Relaxed structures from a DFT study of these cases:
- the reaction OH* + H2 → H* + H2O on Cu2O(100) with 5.6 bridging OH per nm² (a model of copper's native oxide)
- the reaction H2 → H* + H* on Cu2O(100) with 5.6 bridging OH per nm² (a model of copper's native oxide)
- H2 adsorbed on Cu2O(100) with 5.6 bridging OH per nm² (a model of copper's native oxide)

They can include metastable forms and reference structures, such as a clean host or a free molecule. Learned potentials proposed many of the starting structures, and made any amorphous part.

A slab (Cu64H16O40), relaxed in r2SCAN+rVV10 with the first 56 atoms held:
120
Lattice="11.9648 0 0 0 11.9648 0 0 0 25" pbc="T T F"
H 2.984 0.804 6.008
H 8.967 0.816 6.012
H 5.975 3.802 6.002
H 11.955 3.81 6.005
H 2.991 6.791 6.003
H 8.97 6.787 6
H -0.001 9.783 6.015
H 5.982 9.79 6.003
O 5.976 2.989 6.521
O 11.957 2.994 6.521
O 2.989 5.976 6.522
O 8.971 5.975 6.521
O 5.98 8.975 6.521
O 11.962 8.967 6.53
O 2.984 11.954 6.526
O 8.966 11.963 6.525
Cu 1.565 0.014 7.71
Cu 4.402 0.014 7.711
Cu 7.549 0.019 7.712
Cu 10.384 0.017 7.71
Cu 1.411 3.013 7.706
Cu 4.558 3.011 7.706
Cu 7.394 3.013 7.707
Cu 10.54 3.014 7.707
Cu 1.57 6.001 7.706
Cu 4.406 5.999 7.708
Cu 7.552 5.999 7.706
Cu 10.388 6.001 7.708
Cu 1.416 8.988 7.714
Cu 4.563 8.997 7.706
Cu 7.397 8.995 7.708
Cu 10.542 8.988 7.713
O 5.975 0.001 8.656
O 2.984 2.988 8.651
O 8.967 2.99 8.653
O 5.98 5.982 8.652
O 11.962 5.983 8.652
O 2.992 8.972 8.655
O 8.968 8.971 8.656
O 11.957 11.963 8.655
Cu 2.983 1.487 9.714
Cu 5.978 1.505 9.71
Cu 8.969 1.488 9.714
Cu 11.958 1.503 9.708
Cu 2.985 4.491 9.708
Cu 5.98 4.481 9.716
Cu 8.97 4.493 9.71
Cu 11.96 4.482 9.714
Cu 2.989 7.469 9.715
Cu 5.978 7.486 9.708
Cu 8.969 7.469 9.718
Cu 11.961 7.485 9.71
Cu 2.986 10.476 9.71
Cu 5.977 10.464 9.718
Cu 8.969 10.476 9.71
Cu 11.958 10.46 9.715
O 0.001 2.99 10.789
O 5.979 2.99 10.792
O 2.989 5.977 10.789
O 8.969 5.977 10.794
O 5.983 8.97 10.79
O 11.955 8.97 10.793
O 2.981 11.962 10.791
O 8.97 11.962 10.791
Cu 1.491 2.98 11.866
Cu 4.493 2.982 11.872
Cu 7.475 2.978 11.863
Cu 10.48 2.983 11.871
Cu 1.505 5.978 11.871
Cu 4.48 5.973 11.865
Cu 7.485 5.971 11.878
Cu 10.463 5.97 11.867
Cu 1.485 8.96 11.866
Cu 4.496 8.962 11.869
Cu 7.475 8.964 11.865
Cu 10.471 8.963 11.878
Cu 1.497 11.955 11.875
Cu 4.477 11.954 11.862
Cu 7.483 11.959 11.87
Cu 10.462 11.954 11.865
O 2.992 2.985 12.932
O 8.976 2.975 12.925
O 0.002 5.973 12.927
O 5.979 5.967 12.931
O 2.991 8.96 12.922
O 8.969 8.961 12.938
O 5.978 11.947 12.925
O 11.961 11.952 12.933
Cu 3.014 1.407 13.872
Cu 8.996 1.402 13.874
Cu 0.025 1.564 13.874
Cu 6.013 1.557 13.869
Cu 0.022 4.399 13.872
Cu 6.011 4.393 13.877
Cu 3.016 4.557 13.879
Cu 9.011 4.551 13.869
Cu 3.016 7.388 13.872
Cu 9.006 7.383 13.876
Cu 0.026 7.547 13.874
Cu 5.997 7.541 13.875
Cu 0.022 10.376 13.876
Cu 5.995 10.373 13.873
Cu 3.017 10.533 13.869
Cu 8.999 10.535 13.882
O 0.001 2.982 15.059
O 6 2.973 15.058
O 2.992 5.975 15.064
O 8.995 5.964 15.061
O 0.002 8.96 15.065
O 5.97 8.958 15.061
O 2.992 11.951 15.055
O 8.976 11.954 15.066
H 0.814 2.984 15.58
H 6.816 2.973 15.573
H 3.803 5.977 15.586
H 9.812 5.963 15.575
H 0.815 8.96 15.584
H 6.781 8.96 15.584
H 3.804 11.954 15.575
H 9.79 11.958 15.584
